Relaxed surfaces of Sb2Te (P-3m1)

Miller indices refer to the conventional cell with roughly a = 4.3 Å, c = 17.7 Å. A slab's termination, or an adsorbate's site, needn't be the most stable one. Unless it was free, the lattice is the bulk crystal's, which may come from another functional.

A (0001) slab (6 Sb and 3 Te atoms), relaxed in r2SCAN+rVV10 with the first 3 atoms held:
9
Lattice="4.3101 0 0 -2.155 3.7326 0 0 0 29.5113" pbc="T T F"
Sb 0 2.488 12.746
Te 2.155 1.244 14.44
Sb 0 0 16.996
Te 0 2.488 7.156
Sb 2.155 1.244 8.815
Te 0 0 10.802
Sb 0 2.488 18.51
Sb 2.155 1.244 20.844
Sb 0 0 22.361

A (01-11) slab (18 Sb and 9 Te atoms), relaxed in r2SCAN+rVV10 with the first 11 atoms held:
27
Lattice="4.3101 0 0 -2.155 18.1748 0 0 0 24.9576" pbc="T T F"
Te 0 4.083 10.512
Te 0 14.858 10.793
Sb 2.155 6.84 11.204
Sb 2.155 16.771 11.663
Sb 0 8.583 12.11
Te 2.155 0.767 12.479
Sb 2.155 11.125 12.848
Sb 0 2.937 13.295
Sb 0 12.868 13.753
Te 2.155 4.85 14.165
Te 2.155 15.625 14.446
Te 2.154 14.002 7.129
Sb 0.001 5.459 7.976
Sb -0.001 15.69 8
Sb 2.156 7.363 8.397
Te 2.154 18.122 9.065
Sb -0.001 10.085 9.423
Sb 2.154 2.051 9.668
Sb 2.155 11.886 9.956
Sb 0 7.822 15.001
Sb 0.001 17.657 15.289
Sb 2.156 9.623 15.535
Te 0.001 1.586 15.892
Sb -0.001 12.345 16.561
Sb 2.156 4.018 16.958
Sb 2.155 14.249 16.982
Te 0.001 5.706 17.829

A (01-15) slab (24 Sb and 12 Te atoms), relaxed in r2SCAN+rVV10:
36
Lattice="4.3101 0 0 -2.155 25.7818 0 0 0 23.8563" pbc="T T F"
Te 0 4.206 7.276
Sb 2.155 15.905 7.567
Sb 2.155 2.14 7.663
Sb -0.001 14.068 7.931
Te 2.155 25.658 8.183
Sb 0 23.182 8.62
Sb 2.155 11.438 8.798
Te 2.155 21.301 8.981
Sb -0.001 9.603 9.305
Te 2.155 7.004 9.59
Sb 0 5.064 10.03
Sb 0 18.713 9.961
Sb 2.155 16.859 10.343
Te 2.155 2.642 10.545
Sb 0 0.397 11.022
Sb 0 14.349 11.026
Sb 2.155 12.442 11.498
Te 0 24.044 11.536
Te 0 9.844 12.32
Sb 2.155 21.446 12.358
Sb 2.155 7.709 12.834
Sb 0 19.539 12.83
Te 0 5.463 13.312
Sb 2.155 17.028 13.513
Sb 2.155 3.042 13.826
Sb 0 15.175 13.895
Te 0 1.102 14.266
Sb 0.001 24.285 14.551
Te 2.155 12.587 14.875
Sb 2.155 22.45 15.058
Sb 0 10.706 15.236
Te 2.155 8.23 15.673
Sb 0.001 19.82 15.925
Sb 0 5.966 16.194
Sb 2.155 17.983 16.289
Te 2.155 3.9 16.58

A (11-23) slab (36 Sb and 18 Te atoms), relaxed in r2SCAN+rVV10:
54
Lattice="7.4652 0 0 3.7326 18.9258 0 0 0 26.9006" pbc="T T F"
Te 9.722 13.636 7.075
Sb 4.656 14.938 7.576
Sb 8.864 8.158 8.214
Te 7.421 16.895 8.399
Sb 7.545 4.021 8.535
Sb 2.595 5.445 8.564
Sb 3.472 10.07 8.695
Te 6.054 12.851 8.868
Sb 10.088 18.817 9.14
Te 1.274 1.508 9.435
Sb 8.481 14.483 9.496
Sb 4.938 7.91 9.926
Te 3.683 16.249 10.257
Sb 7.418 9.312 10.405
Sb 3.787 3.651 10.522
Sb 6.434 17.855 10.926
Sb 6.339 4.937 11
Te 2.473 11.682 10.964
Te 5.134 0.453 11.656
Sb 4.852 13.294 11.662
Sb 8.675 7.207 11.928
Sb 3.701 8.637 12.412
Sb 7.554 2.813 12.522
Te 7.421 15.389 12.463
Sb 2.528 4.341 13.007
Te 6.165 11.162 13.098
Sb 10.121 16.972 13.094
Sb 8.542 12.782 13.807
Te 5.033 18.592 13.803
Sb 4.937 6.487 13.893
Sb 7.376 8.016 14.379
Te 3.777 14.365 14.438
Sb 3.764 2.191 14.489
Sb 6.255 3.621 14.972
Te 2.331 10.375 15.245
Sb 6.346 16.46 15.239
Sb 8.592 5.891 15.901
Te 8.725 18.072 15.936
Sb 4.764 11.899 15.975
Sb 3.678 7.178 16.379
Sb 7.512 1.516 16.496
Te 7.514 13.505 16.644
Sb 2.527 2.918 16.974
Sb 10.182 15.271 17.405
Te 6.191 9.321 17.466
Sb 8.575 10.937 17.761
Te 5.143 16.903 18.032
Sb 3.993 0.758 18.206
Sb 4.871 5.384 18.337
Sb 7.386 6.807 18.366
Te 3.777 12.859 18.502
Sb 6.067 2.67 18.687
Sb 6.542 14.816 19.324
Te 8.941 16.118 19.825

A (11-23) slab (36 Sb and 18 Te atoms), relaxed in r2SCAN+rVV10:
54
Lattice="7.4652 0 0 3.7326 18.9258 0 0 0 26.9006" pbc="T T F"
Te 9.722 13.616 7.121
Sb 4.631 14.997 7.836
Sb 8.845 8.226 8.271
Te 7.399 16.85 8.414
Sb 7.554 4.148 8.51
Sb 2.613 5.556 8.565
Sb 3.477 10.079 8.724
Te 6.047 12.786 8.928
Sb 6.316 0.026 9.071
Te 1.187 1.611 9.366
Sb 8.467 14.422 9.494
Sb 4.943 7.951 9.974
Te 3.689 16.065 10.407
Sb 3.789 3.72 10.483
Sb 7.412 9.365 10.505
Sb 6.372 17.779 10.932
Sb 6.338 4.99 10.99
Te 2.467 11.748 10.998
Te 5.13 0.462 11.575
Sb 4.882 13.457 11.72
Sb 8.65 7.223 11.979
Sb 7.555 2.804 12.45
Sb 3.68 8.639 12.457
Te 7.397 15.381 12.472
Sb 2.53 4.338 12.98
Te 6.191 11.051 13.161
Sb 10.11 17.197 13.246
Sb 8.553 12.557 13.655
Te 5.007 18.703 13.739
Sb 4.935 6.49 13.921
Sb 3.785 2.189 14.443
Te 3.8 14.373 14.428
Sb 7.375 8.025 14.45
Sb 6.281 3.605 14.921
Sb 6.316 16.297 15.181
Te 2.335 10.366 15.326
Sb 8.592 5.838 15.91
Te 8.731 18.006 15.903
Sb 4.826 11.975 15.969
Sb 7.518 1.463 16.396
Sb 3.676 7.108 16.418
Te 7.509 13.689 16.494
Sb 2.522 2.877 16.926
Sb 10.196 15.332 17.407
Te 6.278 9.217 17.535
Sb 8.614 10.802 17.83
Te 5.15 16.967 17.973
Sb 3.989 0.749 18.177
Sb 4.852 5.273 18.335
Sb 7.377 6.68 18.391
Te 3.798 12.903 18.487
Sb 6.085 2.602 18.63
Sb 6.567 14.757 19.064
Te 8.941 16.138 19.78

A (01-16) slab (60 Sb and 30 Te atoms), relaxed in r2SCAN+rVV10:
90
Lattice="8.6201 0 0 0 28.6 0 0 0 25.8873" pbc="T T F"
Te -0.001 28.596 7.346
Sb 4.335 18.893 7.557
Sb 8.594 18.893 7.573
Sb 6.466 17.05 8.069
Sb 2.157 17.069 8.127
Sb 2.099 26.426 8.149
Sb 6.519 26.411 8.151
Te 2.14 7.074 8.277
Te 6.481 7.075 8.274
Te 0.006 24.462 8.383
Sb 4.306 5.22 8.672
Sb 0.013 5.051 8.792
Te 4.307 24.386 8.884
Sb 4.314 14.303 9.065
Sb 8.616 14.304 9.066
Te 2.185 2.862 9.635
Te 6.435 2.858 9.636
Sb 2.131 21.767 9.658
Sb 6.491 21.802 9.651
Sb 6.465 12.516 9.837
Sb 4.314 0.479 9.879
Sb 2.155 12.534 9.916
Sb 0.001 0.833 10.01
Te 0.004 9.935 10.248
Sb 4.335 19.985 10.227
Te 4.306 9.937 10.258
Sb 8.598 19.946 10.262
Te 2.146 27.322 10.821
Te 6.475 27.316 10.819
Sb 6.469 8.115 11.039
Sb 2.158 17.46 10.979
Sb 6.467 17.503 11.049
Sb 2.15 8.101 11.077
Sb 0.004 15.632 11.578
Sb 4.311 15.632 11.577
Te -0.001 5.776 11.688
Te 4.311 5.778 11.667
Sb 4.302 24.727 11.756
Sb 0.006 24.752 11.892
Sb 2.137 22.846 12.331
Sb 6.483 22.87 12.337
Sb 2.181 3.627 12.479
Sb 6.437 3.615 12.474
Te 6.465 13.007 12.681
Te 2.157 13.091 12.795
Te 4.308 1.524 13.092
Te 0 1.607 13.206
Sb 0.028 10.999 13.414
Sb 4.284 10.987 13.408
Sb 8.602 20.345 13.55
Sb 4.328 20.368 13.556
Sb 6.459 18.462 13.995
Sb 2.163 18.487 14.132
Te 2.155 8.836 14.22
Te 6.466 8.838 14.199
Sb 2.154 27.583 14.311
Sb 6.461 27.583 14.309
Sb 4.315 6.514 14.811
Sb 8.616 6.5 14.848
Sb 8.618 25.712 14.839
Sb 4.307 25.754 14.908
Te 4.319 15.892 15.066
Te 8.61 15.899 15.068
Te 2.159 4.677 15.629
Te 6.461 4.68 15.639
Sb 6.487 23.268 15.626
Sb 2.13 23.23 15.66
Sb 6.464 13.781 15.878
Sb 0 2.099 16.05
Sb 4.31 2.081 15.971
Sb 2.151 14.135 16.008
Sb 4.334 21.447 16.229
Sb 8.594 21.412 16.236
Te 0.03 11.757 16.251
Te 4.28 11.753 16.252
Sb 2.151 0.312 16.823
Sb 6.469 0.311 16.822
Te 2.158 18.829 17.003
Sb 6.452 9.564 17.095
Sb 2.16 9.395 17.215
Te 6.459 18.753 17.505
Te 4.325 7.541 17.61
Te 8.604 7.54 17.613
Sb 4.366 16.788 17.738
Sb 8.566 16.804 17.736
Sb 4.309 26.145 17.76
Sb -0.001 26.165 17.819
Sb 2.13 24.321 18.33
Sb 6.491 24.321 18.314
Te 6.466 14.618 18.541

A (02-23) slab (36 Sb and 18 Te atoms), relaxed in r2SCAN+rVV10 with the first 21 atoms held:
54
Lattice="4.3101 0 0 -2.155 37.2955 0 0 0 26.3221" pbc="T T F"
Te 0 34.188 11.286
Sb 0 8.863 11.431
Sb 2.155 21.448 11.383
Sb 2.155 11.465 11.916
Sb 2.155 36.176 11.964
Te 0 23.437 12.061
Sb 2.155 26.248 12.481
Te 2.155 1.121 12.564
Sb 0 13.288 12.647
Te 2.155 16.1 13.066
Sb 0 3.36 13.163
Sb 0 28.072 13.211
Sb 0 18.089 13.745
Sb 2.155 30.673 13.697
Te 2.155 5.349 13.841
Sb 0 8.161 14.261
Te 2.155 20.329 14.344
Sb 0 32.497 14.427
Te 2.155 35.308 14.846
Sb 0 22.569 14.943
Sb 2.155 9.984 14.991
Sb 0 5.455 7.48
Te 2.156 32.937 7.75
Sb 2.155 7.36 7.909
Sb 0 34.725 8.418
Sb 0 10.113 8.693
Sb 2.155 11.965 9.032
Te 2.155 37.215 9.248
Sb 0 24.543 9.373
Sb 2.155 2.102 9.581
Te 0 14.965 9.581
Sb 2.155 26.467 9.614
Te 0 4.221 10.036
Sb 2.155 16.81 10.103
Sb 0 29.284 10.424
Sb 2.154 31.153 10.745
Sb 2.155 7.02 10.759
Te 0 19.221 10.965
Sb 2.155 0.117 15.469
Sb 0.001 12.902 15.469
Te 2.155 24.654 15.515
Te 0 2.294 15.84
Sb 2.155 14.775 15.876
Sb 0 27.576 16.192
Sb 2.155 29.44 16.543
Sb 2.155 4.853 16.704
Te 0.001 17.38 16.718
Sb 2.155 19.366 17.217
Te 0 6.673 17.293
Sb 0 32.241 17.274
Sb 2.155 34.178 17.506
Te 0 21.665 17.659
Sb 2.156 24.111 18.367
Te 0.001 25.961 19.01

A (02-23) slab (36 Sb and 18 Te atoms), relaxed in r2SCAN+rVV10 with the first 24 atoms held:
54
Lattice="4.3101 0 0 -2.155 37.2955 0 0 0 25.7364" pbc="T T F"
Te 0 14.979 10.7
Sb 2.155 2.24 10.797
Sb 2.155 26.951 10.845
Sb 0 29.553 11.331
Sb 2.155 16.968 11.379
Te 0 4.229 11.476
Sb 2.155 7.04 11.895
Te 0 19.208 11.978
Sb 2.155 31.376 12.061
Te 0 34.188 12.481
Sb 0 8.863 12.626
Sb 2.155 21.448 12.578
Sb 2.155 11.465 13.111
Sb 2.155 36.176 13.159
Te 0 23.437 13.256
Sb 2.155 26.248 13.675
Te 2.155 1.121 13.758
Sb 0 13.288 13.841
Te 2.155 16.1 14.261
Sb 0 3.36 14.358
Sb 0 28.072 14.406
Sb 0 18.089 14.939
Sb 2.155 30.673 14.891
Te 2.155 5.349 15.036
Te 2.154 13.682 7.24
Sb -0.001 15.526 7.86
Sb 2.155 27.992 8.09
Sb 0 29.868 8.462
Te 2.155 17.975 8.68
Sb 0 5.348 8.792
Sb 2.155 7.276 9.043
Sb 0 20.254 9.139
Te 2.155 32.943 9.228
Sb -0.001 34.898 9.611
Te 2.155 22.263 9.679
Sb 0 10.097 9.811
Sb 2.155 11.966 10.142
Te 0 0.005 10.331
Sb 0 25.079 10.33
Te 2.155 20.324 15.406
Sb 0 32.545 15.406
Sb 0.001 8.362 15.595
Sb 2.155 10.231 15.925
Sb 0.001 22.726 16.126
Te 2.155 35.361 16.058
Te 2.155 24.681 16.508
Sb 2.155 0.075 16.598
Sb 0 13.053 16.693
Sb 2.155 14.981 16.944
Te 0 2.353 17.056
Sb 0 27.756 17.274
Sb 2.155 29.632 17.646
Sb 2.156 4.802 17.876
Te 0.001 6.647 18.496

A (01-12) slab (18 Sb and 9 Te atoms), relaxed in r2SCAN+rVV10 with the first 11 atoms held:
27
Lattice="4.3101 0 0 0 19.2904 0 0 0 24.4473" pbc="T T F"
Sb 2.155 12.123 10.424
Te 0 14.962 10.582
Sb 2.155 17.005 11.074
Te 0 0 11.464
Sb 2.155 2.285 11.854
Te 0 4.329 12.346
Sb 2.155 7.167 12.504
Sb 0 9.05 13.063
Sb 2.155 11.685 13.306
Sb 0 13.568 13.865
Te 2.155 16.406 14.024
Te 2.155 13.29 7.295
Sb 0 15.185 7.703
Te 2.155 17.716 8.276
Sb 0 0.678 8.484
Te 2.155 2.714 8.895
Sb 0 5.399 9.446
Sb 2.155 7.301 9.655
Sb 0 10.235 10.097
Sb 0 18.61 14.485
Te 2.155 1.468 14.793
Sb 0 3.98 15.376
Te 2.155 5.853 15.728
Sb 0 8.885 16.035
Sb 2.155 10.744 16.191
Sb 0 13.626 16.719
Sb 2.155 15.57 16.782

A (01-15) slab (48 Sb and 24 Te atoms), relaxed in r2SCAN+rVV10:
72
Lattice="8.6201 0 0 -2.155 25.7818 0 0 0 24.5808" pbc="T T F"
Te 0.003 0.071 7.322
Te 6.453 21.506 7.803
Sb -0.016 23.377 7.811
Sb 4.288 23.357 7.821
Sb 2.133 11.449 7.875
Sb 6.485 11.447 7.875
Te 2.145 21.358 8.071
Sb 0 9.549 8.381
Sb 4.309 9.582 8.363
Te 2.136 6.753 8.705
Te 6.482 6.755 8.708
Sb -0.001 4.86 9.227
Sb 0.007 18.878 9.228
Sb 4.301 18.879 9.237
Sb 4.308 4.892 9.278
Sb 2.154 17.02 9.427
Sb 6.464 17.018 9.429
Sb 4.306 0.297 10.03
Sb -0.005 0.357 10.017
Te 2.184 2.579 9.969
Te 6.433 2.575 9.967
Sb -0.007 14.337 10.085
Sb 4.313 14.322 10.104
Sb 6.476 12.448 10.538
Sb 2.141 12.455 10.536
Te 0.016 24.048 10.581
Te 4.289 24.049 10.588
Te 4.308 9.749 11.212
Te 0.001 9.841 11.336
Sb 2.123 7.712 11.744
Sb 6.497 7.717 11.742
Sb 2.155 21.51 11.713
Sb 6.467 21.497 11.721
Sb 0.006 19.588 12.132
Sb 4.306 19.595 12.139
Te -0.001 5.381 12.281
Te 4.311 5.427 12.3
Sb 2.149 17.002 12.448
Sb 6.469 16.995 12.442
Sb 2.187 3.096 12.837
Sb 6.433 3.091 12.838
Sb 0 15.08 12.868
Sb 4.308 15.093 12.86
Te 4.309 0.967 13.245
Te 0.002 1.059 13.369
Te 2.139 12.541 14
Te 6.486 12.54 13.993
Sb 0.014 24.135 14.045
Sb 4.299 24.142 14.042
Sb 2.162 22.253 14.495
Sb 6.462 22.268 14.477
Te 2.126 8.229 14.612
Te 6.497 8.233 14.614
Sb 0.004 10.511 14.551
Sb 4.315 10.451 14.564
Sb 0.001 19.57 15.154
Sb 4.311 19.571 15.151
Sb 0.002 5.916 15.303
Sb 6.475 17.71 15.344
Sb 4.311 5.948 15.354
Sb 2.148 17.711 15.353
Te 2.174 4.055 15.875
Te 6.448 4.053 15.873
Sb 0.001 1.226 16.218
Sb 4.311 1.259 16.2
Te 0.01 15.231 16.51
Sb 0.022 25.141 16.706
Sb 4.291 25.142 16.706
Sb 2.171 13.213 16.77
Sb 6.488 13.233 16.76
Te 4.322 15.084 16.777
Te 4.307 10.737 17.259

A (01-14) slab (48 Sb and 24 Te atoms), relaxed in r2SCAN+rVV10 with the first 26 atoms held:
72
Lattice="4.3101 0 0 0 46.4461 0 0 0 25.7158" pbc="T T F"
Sb 0 18.47 11.13
Sb 0 41.693 11.13
Sb 2.155 16.506 11.154
Sb 2.155 39.729 11.154
Sb 2.155 11.953 11.727
Sb 0 13.917 11.703
Sb 2.155 35.176 11.727
Sb 0 37.14 11.703
Te 0 9.195 12.417
Te 0 32.418 12.417
Sb 2.155 7.098 12.553
Sb 2.155 30.321 12.553
Te 0 4.8 12.858
Te 0 28.023 12.858
Sb 2.155 2.501 13.163
Sb 2.155 25.724 13.163
Te 0 0.404 13.299
Te 0 23.627 13.299
Sb 0 18.906 14.013
Sb 2.155 20.869 13.989
Sb 0 42.129 14.013
Sb 2.155 44.092 13.989
Sb 0 14.352 14.586
Sb 2.155 16.316 14.562
Sb 0 37.575 14.586
Sb 2.155 39.539 14.562
Te 0 46.279 7.277
Te 0 18.798 7.697
Sb 2.155 43.937 7.7
Sb 2.155 20.713 7.844
Te 0 41.905 8.014
Sb 2.155 15.823 8.328
Sb 2.155 39.064 8.339
Sb 0 13.967 8.622
Sb 0 37.199 8.72
Sb 2.155 11.16 8.996
Sb 2.155 34.4 8.989
Sb 0 9.267 9.434
Te 2.155 29.776 9.413
Te 2.155 6.571 9.525
Sb 0 32.505 9.512
Sb 0 4.611 9.684
Sb 0 27.835 9.831
Sb 0 0.071 10.005
Sb 0 23.278 10.057
Te 2.155 25.424 10.137
Te 2.155 2.339 10.224
Te 2.155 44.436 10.531
Te 2.155 21.175 10.616
Te 2.155 11.647 15.1
Te 2.155 34.832 15.185
Te 2.155 30.483 15.492
Te 2.155 7.398 15.579
Sb 0 9.544 15.659
Sb 0 32.751 15.711
Sb 0 4.987 15.885
Sb 0 28.211 16.031
Sb 0 0.317 16.203
Te 2.155 26.251 16.191
Te 2.155 3.047 16.303
Sb 0 23.555 16.281
Sb 2.155 21.662 16.72
Sb 2.155 44.868 16.727
Sb 0 42.069 16.996
Sb 0 18.855 17.093
Sb 2.155 16.999 17.387
Sb 2.155 40.204 17.377
Te 0 37.364 17.701
Sb 2.155 12.109 17.872
Te 0 14.024 18.019
Sb 2.155 35.331 18.015
Te 0 32.989 18.439

A (21-31) slab (48 Sb and 24 Te atoms), relaxed in r2SCAN+rVV10 with the first 28 atoms held:
72
Lattice="11.4033 0 0 4.0726 17.8432 0 0 0 26.577" pbc="T T F"
Te 10.589 17.397 11.179
Te 13.032 13.721 11.359
Sb 4.073 9.621 11.506
Sb 6.516 5.74 11.67
Sb 8.96 1.467 11.802
Sb 4.073 15.372 11.962
Sb 6.516 11.099 12.095
Sb 8.96 7.218 12.259
Te 11.403 3.118 12.405
Te 6.516 17.285 12.585
Te 8.96 13.61 12.766
Sb 11.403 9.51 12.912
Sb 2.444 5.629 13.076
Sb 4.887 1.355 13.209
Sb 11.403 15.261 13.368
Sb 13.847 10.987 13.501
Sb 4.887 7.106 13.665
Te 7.331 3.006 13.811
Te 13.847 17.174 13.992
Te 4.887 13.498 14.172
Sb 7.331 9.398 14.318
Sb 9.774 5.517 14.482
Sb 0.815 1.244 14.615
Sb 7.331 15.149 14.775
Sb 9.774 10.876 14.907
Sb 12.218 6.995 15.071
Te 3.258 2.895 15.218
Te 9.774 17.062 15.398
Te 13.697 14.066 7.121
Sb 7.33 5.75 7.8
Sb 4.593 15.59 7.869
Te 7.365 17.578 8.396
Sb 9.298 7.719 8.477
Te 9.693 13.928 8.486
Sb 12.312 9.765 8.866
Sb 3.169 5.627 9.019
Sb 5.727 1.935 9.078
Sb 12.088 15.315 9.052
Sb 5.504 7.219 9.418
Te 8.123 3.471 9.474
Sb 3.031 11.451 9.52
Te 14.657 17.427 9.577
Sb 8.006 10.044 9.75
Te 5.698 13.85 9.87
Sb 1.686 1.237 10.229
Sb 10.561 5.905 10.288
Sb 8.169 15.54 10.31
Sb 10.526 11.125 10.621
Te 3.989 3.332 10.842
Sb 13.024 7.364 10.764
Te 12.302 13.284 15.735
Sb 3.266 9.252 15.813
Sb 5.764 5.491 15.956
Sb 8.121 1.076 16.267
Sb 5.729 10.711 16.289
Sb 14.605 15.379 16.348
Te 10.593 2.766 16.707
Sb 8.284 6.573 16.827
Te 5.706 17.033 17
Sb 1.856 5.165 17.057
Te 8.167 13.145 17.103
Sb 10.787 9.397 17.159
Sb 4.202 1.301 17.525
Sb 10.564 14.681 17.499
Sb 13.121 10.989 17.558
Sb 3.978 6.851 17.711
Te 6.598 2.688 18.091
Sb 6.992 8.897 18.1
Te 12.998 16.882 18.181
Sb 0.294 1.026 18.708
Sb 8.961 10.866 18.777
Te 2.594 2.551 19.456

A (01-12) slab (18 Sb and 9 Te atoms), relaxed in r2SCAN+rVV10 with the first 11 atoms held:
27
Lattice="4.3101 0 0 0 19.2904 0 0 0 24.3622" pbc="T T F"
Sb 0 9.05 10.339
Sb 2.155 11.685 10.582
Sb 0 13.568 11.141
Te 2.155 16.406 11.299
Sb 0 18.449 11.791
Te 2.155 1.444 12.181
Sb 0 3.73 12.571
Te 2.155 5.773 13.063
Sb 0 8.611 13.221
Sb 2.155 10.494 13.78
Sb 0 13.13 14.024
Sb 0 9.808 7.502
Sb 2.155 11.715 7.699
Te 0 14.754 8.233
Sb 2.155 16.768 8.372
Te 0 19.111 8.92
Sb 2.155 2.183 9.203
Te 0 4.179 9.518
Sb 2.155 7.142 10.01
Sb 2.155 15.038 14.353
Te 0 18 14.844
Sb 2.155 0.706 15.159
Te 0 3.069 15.442
Sb 2.155 5.411 15.99
Te 0 7.425 16.129
Sb 2.155 10.465 16.663
Sb 0 12.372 16.86
